Relaxed structures from a DFT study of interstitial N in a stack of monoclinic HfO2(010) between Mo(110) electrodes with 5.6 more O per nm²

They can include metastable forms and reference structures, such as a clean host or a free molecule. Learned potentials proposed many of the starting structures, and made any amorphous part.

A periodic cell (Hf56Mo75NO124), relaxed in r2SCAN:
256
Lattice="10.59 0 0 -1.6816 10.0883 0 -0.1836 -0.7258 30.254" pbc="T T T"
Mo 4.988 2.487 0.045
Mo 7.868 5.636 0.002
Mo 8.132 8.345 0.047
Mo 7.568 0.491 0.104
Mo 7.646 3.09 0.085
Mo -0.196 3.832 0.118
Mo -0.056 6.456 0.074
Mo 0.215 9.108 0.109
Mo 6.188 1.386 2.143
Mo 3.76 3.438 2.13
Mo 4.002 6.121 2.123
Mo 4.233 8.787 2.113
Mo 7.001 9.5 2.143
Mo 0.783 0.043 2.151
Mo 3.492 0.723 2.168
Mo 8.975 2.094 2.234
Mo 1.035 2.719 2.175
Mo 6.46 4.108 2.239
Mo 9.146 4.775 2.244
Mo 1.308 5.447 2.218
Mo 6.677 6.787 2.201
Mo -1.165 7.42 2.222
Mo 1.538 8.101 2.209
Mo 7.433 0.41 4.368
Mo 10.13 1.075 4.4
Mo 2.261 1.745 4.373
Mo 4.957 2.418 4.364
Mo 7.678 3.103 4.382
Mo -0.181 3.774 4.434
Mo 2.524 4.46 4.39
Mo 5.206 5.112 4.385
Mo 7.944 5.781 4.421
Mo 0.066 6.446 4.437
Mo 2.778 7.141 4.41
Mo 5.495 7.797 4.381
Mo 8.217 8.471 4.418
Mo 0.325 9.14 4.414
Mo 3.04 9.809 4.368
Mo 6.23 1.395 6.513
Mo 6.43 4.088 6.539
Mo 0.794 0.04 6.635
Mo 3.52 0.758 6.579
Mo 8.93 2.066 6.595
Mo 1.091 2.797 6.584
Mo 3.766 3.438 6.599
Mo 9.168 4.793 6.636
Mo 6.687 6.781 6.597
Mo 4.274 8.831 6.599
Mo 6.974 9.451 6.612
Mo 1.28 5.461 6.715
Mo 3.994 6.129 6.657
Mo -1.179 7.444 6.664
Mo 1.531 8.125 6.652
Mo 3.109 9.863 8.619
Mo 10.223 1.25 8.658
Mo 5.052 2.417 8.703
Mo 7.608 2.964 8.707
Mo 7.88 5.67 8.696
Mo 0.272 9.205 8.714
Mo 7.448 0.433 8.838
Mo 2.301 1.723 8.778
Mo 5.289 5.089 8.846
Mo 5.497 7.783 8.838
Mo -0.227 3.85 8.9
Mo 2.5 4.367 8.884
Mo 2.821 7.294 8.877
Mo 8.053 8.441 8.876
Mo 0.16 6.493 9.129
O 9.325 0.07 9.974
O 3.681 5.495 10.113
N 1.009 4.912 10.181
O 9.213 5.518 10.238
O -0.875 8.136 10.167
O -0.184 2.41 10.523
O 2.476 2.853 10.525
O 4.108 7.972 10.505
O 2.183 0.239 10.611
O 1.494 7.429 10.595
O 6.82 7.849 10.56
O 5.057 2.671 10.71
O 7.804 2.98 10.709
O 6.457 5.255 10.657
O 7.03 0.383 10.921
Hf 8.822 1.418 11.546
Hf 3.645 1.473 11.561
Hf 7.948 6.405 11.614
Hf 2.87 6.446 11.725
Hf 0.973 3.542 11.879
Hf 0.278 8.7 11.907
Hf 6.317 3.604 12.002
Hf 5.457 8.756 11.972
O 2.039 9.72 12.542
O 2.627 4.702 12.661
O 7.193 9.781 12.68
O 7.913 4.796 12.809
O -1.222 7.38 12.866
O 2.263 2.226 13.047
O -0.419 2.284 13.038
O 4.888 2.281 13.147
O 6.706 7.331 13.139
O 4.08 7.366 13.063
O 7.548 2.269 13.16
O 1.441 7.341 13.156
O 0.048 4.762 13.324
O 1.009 -0.304 13.395
O 5.295 4.799 13.377
O 6.282 -0.319 13.559
Hf 3.66 3.689 14.13
Hf 8.973 3.675 14.129
Hf 8.156 8.724 14.089
Hf 2.85 8.758 14.172
Hf 0.968 1.4 14.548
Hf 0.137 6.429 14.541
Hf 6.263 1.426 14.609
Hf 5.439 6.457 14.588
O 4.499 0.386 15.25
O 9.84 0.358 15.22
O 3.691 5.418 15.244
O 9.021 5.403 15.25
O 2.386 2.801 15.588
O 7.699 2.813 15.639
O -1.059 7.843 15.632
O 1.578 7.86 15.643
O 6.881 7.861 15.623
O -0.245 2.81 15.678
O 5.032 2.833 15.727
O 4.223 7.85 15.703
O 1.062 5.4 16.018
O 6.359 5.401 16.048
O 1.872 0.372 16.067
O 7.173 0.382 16.115
Hf 3.611 1.438 16.741
Hf 8.931 1.415 16.719
Hf 2.79 6.469 16.729
Hf 8.094 6.468 16.71
Hf 1.038 3.676 17.146
Hf 0.209 8.716 17.14
Hf 6.343 3.674 17.17
Hf 5.514 8.719 17.164
O 3.628 -0.314 17.825
O 8.942 -0.321 17.819
O 2.78 4.722 17.815
O 8.08 4.734 17.823
O -0.379 2.288 18.196
O 4.911 2.283 18.223
O -1.215 7.342 18.175
O 4.073 7.333 18.211
O 2.258 2.295 18.274
O 7.566 2.288 18.285
O 1.427 7.329 18.282
O 6.727 7.328 18.281
O 0.141 4.732 18.641
O 0.997 -0.324 18.665
O 6.289 -0.331 18.68
O 5.431 4.733 18.659
Hf 3.694 3.691 19.315
Hf 8.989 3.686 19.304
Hf 2.852 8.727 19.311
Hf 8.157 8.723 19.308
Hf 0.985 1.412 19.745
Hf 0.149 6.461 19.748
Hf 5.435 6.473 19.748
Hf 6.285 1.417 19.751
O 4.541 0.367 20.423
O 9.836 0.373 20.408
O 3.692 5.425 20.411
O 8.989 5.429 20.395
O 2.42 2.805 20.794
O 7.711 2.818 20.783
O 1.575 7.864 20.793
O 6.866 7.871 20.788
O -0.231 2.815 20.861
O 5.062 2.813 20.869
O -1.069 7.856 20.866
O 4.218 7.852 20.895
O 1.058 5.415 21.242
O 6.345 5.428 21.239
O 1.895 0.377 21.26
O 7.194 0.377 21.255
Hf 3.639 1.419 21.905
Hf 8.936 1.434 21.899
Hf 2.792 6.477 21.918
Hf 8.084 6.481 21.893
Hf 1.063 3.66 22.329
Hf 6.35 3.687 22.319
Hf 0.222 8.72 22.337
Hf 5.501 8.727 22.347
O 3.634 -0.303 23.042
O 8.933 -0.297 23.021
O 2.8 4.73 22.997
O 8.094 4.739 22.967
O -0.355 2.273 23.377
O 4.92 2.286 23.375
O 7.573 2.296 23.421
O 1.429 7.334 23.433
O 4.065 7.346 23.433
O 6.719 7.337 23.438
O -1.216 7.351 23.383
O 2.283 2.287 23.481
O 6.26 -0.304 23.827
O 0.16 4.728 23.808
O 5.443 4.728 23.829
O 1.027 -0.313 23.861
Hf 3.698 3.682 24.479
Hf 9 3.697 24.45
Hf 2.869 8.767 24.53
Hf 8.181 8.755 24.47
Hf 6.271 1.45 24.908
Hf 0.164 6.439 24.903
Hf 5.453 6.453 24.934
Hf 1.03 1.4 24.986
O 3.728 5.365 25.633
O 9.005 5.429 25.567
O 9.954 0.319 25.692
O 4.61 0.364 25.736
O 7.683 2.875 25.89
O 1.6 7.806 25.92
O 6.932 7.871 25.911
O -0.265 2.816 25.984
O 5.08 2.827 26.012
O 2.38 2.879 25.998
O -1.021 7.853 26.088
O 4.255 7.777 26.187
O 7.299 0.342 26.264
O 1.029 5.415 26.437
O 6.399 5.479 26.42
O 2.09 0.366 26.476
Hf 8.885 1.519 27.036
Hf 2.787 6.372 27.121
Hf 8.159 6.503 27.119
Hf 3.687 1.671 27.151
Hf 0.301 8.655 27.423
Hf 5.689 8.764 27.372
Hf 6.424 3.741 27.51
Hf 0.883 3.616 27.575
O 8.089 4.832 28.223
O 7.397 2.185 28.322
O 8.713 -0.091 28.388
O -0.449 2.235 28.488
O 2.175 2.346 28.519
O 4.73 3.061 28.504
O 2.156 4.941 28.532
O 6.808 7.387 28.485
O 1.967 7.802 28.452
O -0.89 7.213 28.66
O 3.949 0.483 28.841
O 4.222 6.071 28.831
O 1.116 -0.274 28.93
O 4.502 8.792 29.031
Mo 9.935 0.386 30.072
Mo 2.135 1.006 30.204
Mo 2.186 3.666 30.231
Mo 5.023 4.468 30.165
Mo 2.494 6.345 30.164
Mo 5.401 7.074 30.174
Mo 2.674 8.999 30.189

A periodic cell (Hf56Mo75NO124), relaxed in r2SCAN:
256
Lattice="10.59 0 0 -1.6816 10.0883 0 -0.1836 -0.7258 30.254" pbc="T T T"
Mo 4.997 2.444 0.039
Mo 7.896 5.603 -0.002
Mo 8.151 8.304 0.037
Mo 7.588 0.454 0.091
Mo 7.662 3.049 0.079
Mo -0.188 3.793 0.102
Mo -0.038 6.41 0.056
Mo 0.237 9.07 0.097
Mo 0.802 -0.015 2.137
Mo 6.211 1.337 2.135
Mo 3.795 3.385 2.126
Mo 4.032 6.069 2.114
Mo 4.268 8.735 2.096
Mo 7.021 9.44 2.134
Mo 3.519 0.668 2.158
Mo 8.997 2.04 2.22
Mo 1.062 2.662 2.158
Mo 6.48 4.053 2.231
Mo 9.174 4.718 2.234
Mo 1.333 5.385 2.196
Mo 6.702 6.724 2.183
Mo -1.143 7.361 2.206
Mo 1.563 8.045 2.189
Mo 7.468 0.344 4.346
Mo 2.302 1.678 4.349
Mo 3.076 9.744 4.336
Mo 10.162 1.001 4.389
Mo 4.992 2.351 4.361
Mo 7.71 3.029 4.376
Mo -0.151 3.694 4.405
Mo 2.55 4.394 4.378
Mo 5.248 5.043 4.406
Mo 7.966 5.708 4.417
Mo 0.093 6.373 4.403
Mo 2.816 7.071 4.365
Mo 5.528 7.732 4.372
Mo 8.225 8.393 4.406
Mo 0.354 9.071 4.385
Mo 6.28 1.29 6.517
Mo 6.474 4.016 6.54
Mo 4.335 8.711 6.511
Mo 0.829 -0.034 6.589
Mo 3.548 0.654 6.561
Mo 8.962 1.973 6.571
Mo 1.112 2.703 6.567
Mo 3.806 3.332 6.642
Mo 9.233 4.695 6.61
Mo 1.362 5.39 6.615
Mo -1.142 7.35 6.612
Mo 1.589 8.039 6.563
Mo 7.041 9.363 6.62
Mo 4.043 6.024 6.675
Mo 6.742 6.702 6.695
Mo 3.135 9.669 8.549
Mo 0.275 9.041 8.645
Mo 10.255 1.144 8.667
Mo 5.139 2.408 8.692
Mo 7.699 2.967 8.693
Mo -0.13 3.679 8.698
Mo 7.93 5.603 8.726
Mo 7.44 0.326 8.798
Mo 2.266 1.591 8.817
Mo 2.838 7.182 8.805
Mo 5.435 7.798 8.838
Mo 2.485 4.264 8.871
Mo 0.111 6.428 8.9
Mo 5.265 4.908 8.956
Mo 8.181 8.424 8.989
O 4.197 0.947 9.829
N 9.066 6.788 10.011
O 9.415 -0.011 10.054
O 3.535 5.526 10.093
O 0.798 4.844 10.206
O 1.903 0.092 10.523
O -0.223 2.426 10.513
O 2.398 2.829 10.534
O 6.545 5.307 10.613
O 1.273 7.424 10.59
O 6.683 7.896 10.553
O 4.009 7.964 10.553
O 7.772 2.981 10.708
O 4.963 3.115 10.694
O 7.019 0.419 10.882
Hf 8.809 1.434 11.508
Hf 3.673 1.645 11.63
Hf 7.849 6.533 11.658
Hf 2.795 6.571 11.707
Hf 0.918 3.555 11.89
Hf 6.357 3.685 12.019
Hf 0.271 8.796 11.957
Hf 5.389 8.821 11.97
O 3.623 -0.247 12.567
O 2.613 4.774 12.604
O 8.815 -0.25 12.707
O 7.991 4.841 12.749
O -1.249 7.485 12.882
O -0.435 2.335 13.035
O 2.227 2.32 13.084
O 4.895 2.374 13.126
O 4.035 7.436 13.087
O 7.541 2.325 13.178
O 1.433 7.428 13.184
O 6.658 7.422 13.163
O 0.057 4.817 13.335
O 0.971 -0.218 13.43
O 5.318 4.879 13.403
O 6.212 -0.227 13.537
Hf 8.966 3.722 14.133
Hf 3.635 3.802 14.127
Hf 8.129 8.812 14.111
Hf 2.821 8.83 14.193
Hf 0.109 6.491 14.55
Hf 0.953 1.475 14.581
Hf 6.254 1.495 14.627
Hf 5.409 6.539 14.608
O 9.82 0.433 15.245
O 3.653 5.501 15.236
O 8.987 5.47 15.235
O 4.478 0.464 15.255
O 2.382 2.879 15.599
O -1.082 7.904 15.648
O 6.859 7.926 15.636
O -0.26 2.882 15.686
O 5.019 2.908 15.715
O 7.688 2.877 15.65
O 1.552 7.927 15.657
O 4.189 7.932 15.715
O 1.032 5.469 16.032
O 1.855 0.441 16.085
O 7.157 0.438 16.113
O 6.326 5.473 16.067
Hf 8.911 1.479 16.741
Hf 2.761 6.538 16.749
Hf 8.076 6.525 16.719
Hf 3.597 1.505 16.751
Hf 1.027 3.738 17.157
Hf 6.328 3.736 17.174
Hf 0.191 8.775 17.151
Hf 5.499 8.777 17.179
O 3.614 -0.257 17.831
O 8.921 -0.263 17.834
O 2.771 4.781 17.817
O 8.072 4.786 17.822
O -0.389 2.34 18.202
O 4.902 2.337 18.219
O -1.229 7.39 18.183
O 4.061 7.384 18.217
O 7.55 2.343 18.289
O 2.245 2.354 18.281
O 1.411 7.384 18.287
O 6.713 7.381 18.286
O 0.13 4.783 18.649
O 0.981 -0.272 18.67
O 6.272 -0.277 18.682
O 5.421 4.781 18.667
Hf 3.684 3.738 19.324
Hf 8.978 3.733 19.313
Hf 2.839 8.776 19.32
Hf 8.145 8.767 19.318
Hf 0.977 1.458 19.756
Hf 6.277 1.465 19.762
Hf 0.139 6.506 19.761
Hf 5.427 6.518 19.759
O 4.535 0.411 20.428
O 9.832 0.414 20.415
O 3.683 5.467 20.413
O 8.98 5.471 20.399
O 2.414 2.841 20.798
O 7.705 2.854 20.785
O 1.568 7.9 20.796
O 6.859 7.906 20.791
O -0.24 2.858 20.861
O 5.052 2.856 20.869
O -1.08 7.898 20.87
O 4.209 7.894 20.896
O 1.049 5.45 21.245
O 6.336 5.463 21.242
O 1.888 0.411 21.26
O 7.187 0.412 21.254
Hf 3.63 1.45 21.914
Hf 8.928 1.465 21.907
Hf 2.785 6.509 21.926
Hf 8.075 6.514 21.903
Hf 1.059 3.691 22.334
Hf 6.345 3.718 22.323
Hf 0.217 8.751 22.343
Hf 5.496 8.758 22.351
O 3.629 -0.277 23.044
O 8.927 -0.27 23.023
O 2.797 4.755 22.997
O 8.09 4.766 22.967
O -0.357 2.296 23.374
O 4.919 2.307 23.372
O 7.567 2.323 23.419
O -1.217 7.373 23.384
O 1.424 7.36 23.431
O 4.064 7.368 23.43
O 6.714 7.363 23.437
O 2.277 2.312 23.479
O 6.252 -0.28 23.821
O 5.438 4.749 23.827
O 0.157 4.75 23.808
O 1.02 -0.288 23.857
Hf 3.695 3.697 24.482
Hf 8.998 3.715 24.453
Hf 2.868 8.781 24.532
Hf 8.179 8.772 24.472
Hf 6.271 1.467 24.91
Hf 0.166 6.455 24.909
Hf 5.456 6.467 24.939
Hf 1.031 1.417 24.992
O 3.73 5.378 25.626
O 9.007 5.443 25.561
O 9.957 0.331 25.691
O 4.614 0.374 25.734
O 7.684 2.883 25.886
O 1.606 7.811 25.915
O 6.938 7.875 25.909
O -0.267 2.83 25.977
O 5.077 2.841 26.005
O 2.382 2.884 25.996
O -1.019 7.867 26.084
O 4.256 7.787 26.179
O 7.3 0.344 26.253
O 1.028 5.421 26.438
O 6.4 5.482 26.415
O 2.089 0.367 26.466
Hf 8.884 1.524 27.032
Hf 2.791 6.368 27.125
Hf 8.168 6.504 27.122
Hf 3.692 1.669 27.151
Hf 0.311 8.658 27.42
Hf 5.694 8.766 27.366
Hf 6.425 3.743 27.511
Hf 0.885 3.614 27.579
O 8.096 4.823 28.21
O 7.396 2.178 28.312
O 8.718 -0.098 28.378
O 1.97 7.788 28.445
O -0.434 2.217 28.47
O 2.178 2.325 28.511
O 4.742 3.029 28.501
O 2.171 4.921 28.522
O 6.815 7.38 28.479
O -0.875 7.189 28.644
O 3.957 0.449 28.818
O 4.238 6.043 28.813
O 1.119 -0.298 28.931
O 4.514 8.758 29.023
Mo 9.941 0.345 30.071
Mo 2.15 0.979 30.196
Mo 2.209 3.634 30.224
Mo 5.038 4.428 30.161
Mo 2.52 6.306 30.164
Mo 5.422 7.033 30.16
Mo 2.69 8.969 30.177

A periodic cell (Hf56Mo75NO124), relaxed in r2SCAN:
256
Lattice="10.59 0 0 -1.6816 10.0883 0 -0.1836 -0.7258 30.254" pbc="T T T"
Mo 4.975 2.463 0.042
Mo 7.866 5.621 0.004
Mo 8.124 8.321 0.05
Mo 7.565 0.472 0.095
Mo 7.634 3.065 0.081
Mo -0.212 3.808 0.112
Mo -0.063 6.428 0.063
Mo 0.204 9.084 0.101
Mo 0.779 0.013 2.147
Mo 6.18 1.358 2.143
Mo 3.755 3.406 2.133
Mo 4 6.092 2.117
Mo 4.234 8.759 2.108
Mo 6.99 9.46 2.137
Mo 3.489 0.692 2.164
Mo 8.964 2.064 2.229
Mo 1.031 2.689 2.165
Mo 6.448 4.073 2.236
Mo 9.139 4.745 2.238
Mo 1.3 5.414 2.208
Mo 6.667 6.75 2.202
Mo -1.172 7.389 2.215
Mo 1.532 8.07 2.196
Mo 7.429 0.374 4.367
Mo 10.116 1.031 4.378
Mo 2.263 1.72 4.377
Mo 4.96 2.383 4.377
Mo 7.672 3.061 4.379
Mo -0.187 3.732 4.413
Mo 2.525 4.426 4.381
Mo 5.196 5.062 4.41
Mo 7.931 5.738 4.418
Mo 0.055 6.407 4.424
Mo 2.777 7.099 4.382
Mo 5.488 7.755 4.379
Mo 8.201 8.433 4.417
Mo 0.313 9.101 4.412
Mo 3.03 9.771 4.352
Mo 6.228 1.314 6.515
Mo 1.067 2.726 6.518
Mo 4.277 8.735 6.544
Mo 0.79 -0.011 6.626
Mo 3.514 0.704 6.594
Mo 8.939 2.033 6.583
Mo 6.418 4.059 6.568
Mo 9.177 4.735 6.605
Mo 1.29 5.414 6.647
Mo 6.676 6.731 6.638
Mo 1.524 8.087 6.6
Mo 6.984 9.409 6.599
Mo 3.745 3.377 6.686
Mo 3.992 6.068 6.682
Mo -1.192 7.387 6.676
Mo 3.059 9.68 8.574
Mo 10.244 1.268 8.681
Mo 5.142 2.378 8.742
Mo 7.592 2.912 8.684
Mo 7.883 5.599 8.745
Mo 0.242 9.155 8.741
Mo 7.477 0.315 8.789
Mo 2.138 1.689 8.811
Mo 2.389 4.318 8.803
Mo 5.483 7.765 8.844
Mo -0.228 3.912 8.873
Mo 0.074 6.518 8.949
Mo 2.75 7.193 8.852
Mo 8.014 8.428 8.908
Mo 5.278 4.925 8.984
O 9.411 0.072 10
O 4.608 0.879 10.041
O 3.485 5.5 10.047
N 9.468 5.359 10.122
O -0.949 8.119 10.264
O -0.254 2.516 10.534
O 2.356 2.906 10.512
O 4.112 7.88 10.55
O 2.117 0.267 10.591
O 4.927 3.3 10.594
O 6.606 5.344 10.603
O 1.376 7.165 10.634
O 6.837 7.872 10.574
O 7.719 2.929 10.685
O 7.098 0.331 10.878
Hf 8.792 1.422 11.526
Hf 8.165 6.463 11.482
Hf 3.627 1.585 11.581
Hf 2.916 6.498 11.746
Hf 0.284 8.738 11.917
Hf 0.923 3.494 11.961
Hf 6.357 3.729 11.987
Hf 5.498 8.742 11.983
O 3.655 -0.265 12.58
O 2.613 4.718 12.606
O 8.864 -0.265 12.717
O 7.996 4.852 12.738
O -1.157 7.402 12.913
O -0.432 2.299 13.05
O 2.198 2.287 13.09
O 4.897 2.361 13.057
O 6.766 7.346 13.133
O 4.115 7.428 13.11
O 7.542 2.339 13.156
O 1.494 7.404 13.164
O 0.076 4.794 13.331
O 0.991 -0.269 13.387
O 5.305 4.872 13.373
O 6.266 -0.249 13.519
Hf 8.966 3.73 14.123
Hf 3.664 3.76 14.13
Hf 8.164 8.738 14.086
Hf 2.858 8.824 14.162
Hf 0.158 6.486 14.542
Hf 0.959 1.411 14.587
Hf 6.275 1.473 14.591
Hf 5.47 6.526 14.583
O 4.509 0.45 15.242
O 9.847 0.375 15.244
O 9.031 5.449 15.242
O 3.691 5.472 15.225
O 2.402 2.841 15.595
O 7.709 2.858 15.636
O -1.045 7.878 15.646
O 1.588 7.905 15.644
O 6.892 7.903 15.63
O -0.238 2.844 15.678
O 5.041 2.89 15.688
O 4.232 7.902 15.711
O 1.07 5.44 16.021
O 6.366 5.442 16.047
O 1.888 0.403 16.076
O 7.177 0.424 16.096
Hf 3.622 1.48 16.74
Hf 8.933 1.453 16.72
Hf 2.8 6.513 16.726
Hf 8.104 6.503 16.714
Hf 1.048 3.716 17.145
Hf 6.35 3.715 17.16
Hf 0.219 8.745 17.151
Hf 5.518 8.762 17.166
O 3.637 -0.277 17.825
O 8.938 -0.278 17.828
O 2.794 4.759 17.808
O 8.089 4.766 17.819
O -0.373 2.321 18.196
O 4.921 2.322 18.204
O -1.209 7.371 18.183
O 4.08 7.367 18.214
O 2.265 2.331 18.275
O 7.569 2.324 18.281
O 1.434 7.361 18.282
O 6.733 7.363 18.279
O 0.148 4.764 18.642
O 1 -0.292 18.664
O 6.289 -0.294 18.675
O 5.439 4.765 18.656
Hf 3.699 3.723 19.313
Hf 8.995 3.713 19.304
Hf 2.857 8.757 19.313
Hf 8.159 8.753 19.31
Hf 0.99 1.443 19.745
Hf 6.291 1.449 19.75
Hf 5.44 6.504 19.746
Hf 0.153 6.489 19.752
O 4.546 0.397 20.421
O 9.843 0.399 20.411
O 3.696 5.452 20.408
O 8.994 5.454 20.396
O 2.424 2.83 20.793
O 7.716 2.841 20.781
O 1.579 7.888 20.793
O 6.87 7.894 20.787
O -0.228 2.842 20.86
O 5.065 2.84 20.862
O -1.068 7.882 20.867
O 4.221 7.879 20.894
O 1.06 5.438 21.243
O 6.346 5.451 21.238
O 1.898 0.4 21.257
O 7.197 0.4 21.25
Hf 3.639 1.439 21.903
Hf 8.937 1.454 21.899
Hf 2.794 6.498 21.918
Hf 8.085 6.502 21.893
Hf 1.065 3.681 22.33
Hf 6.35 3.709 22.317
Hf 0.223 8.741 22.338
Hf 5.502 8.748 22.347
O 3.634 -0.285 23.041
O 8.932 -0.279 23.021
O 2.801 4.748 22.996
O 8.093 4.758 22.966
O -0.354 2.289 23.375
O 4.921 2.302 23.37
O 7.571 2.314 23.419
O -1.216 7.366 23.383
O 1.428 7.352 23.432
O 4.065 7.361 23.431
O 6.718 7.355 23.437
O 2.281 2.304 23.48
O 6.255 -0.288 23.822
O 0.157 4.742 23.806
O 5.44 4.742 23.826
O 1.022 -0.297 23.858
Hf 8.997 3.709 24.45
Hf 3.695 3.693 24.478
Hf 2.867 8.776 24.528
Hf 8.179 8.766 24.47
Hf 6.268 1.462 24.905
Hf 0.163 6.45 24.903
Hf 5.452 6.464 24.933
Hf 1.026 1.412 24.985
O 3.726 5.373 25.631
O 9.005 5.437 25.566
O 9.951 0.328 25.691
O 4.607 0.372 25.733
O 7.678 2.882 25.888
O 1.599 7.811 25.919
O 6.93 7.877 25.912
O -0.273 2.824 25.982
O 5.074 2.836 26.007
O 2.376 2.884 25.998
O -1.024 7.862 26.084
O 4.25 7.784 26.183
O 7.292 0.345 26.26
O 1.026 5.417 26.435
O 6.396 5.482 26.415
O 2.084 0.369 26.471
Hf 8.876 1.523 27.032
Hf 3.682 1.67 27.147
Hf 2.781 6.37 27.122
Hf 8.158 6.506 27.119
Hf 0.299 8.658 27.421
Hf 5.682 8.765 27.368
Hf 6.415 3.745 27.509
Hf 0.877 3.613 27.575
O 8.079 4.831 28.222
O 7.388 2.187 28.316
O 8.701 -0.092 28.387
O -0.451 2.225 28.481
O 2.166 2.335 28.516
O 4.727 3.044 28.502
O 2.143 4.934 28.533
O 6.801 7.382 28.483
O 1.958 7.794 28.453
O -0.891 7.197 28.646
O 3.94 0.465 28.829
O 4.214 6.053 28.82
O 1.102 -0.289 28.927
O 4.497 8.773 29.03
Mo 9.925 0.363 30.07
Mo 2.137 0.982 30.197
Mo 2.187 3.646 30.23
Mo 5.014 4.441 30.166
Mo 2.493 6.321 30.167
Mo 5.398 7.048 30.165
Mo 2.667 8.983 30.186
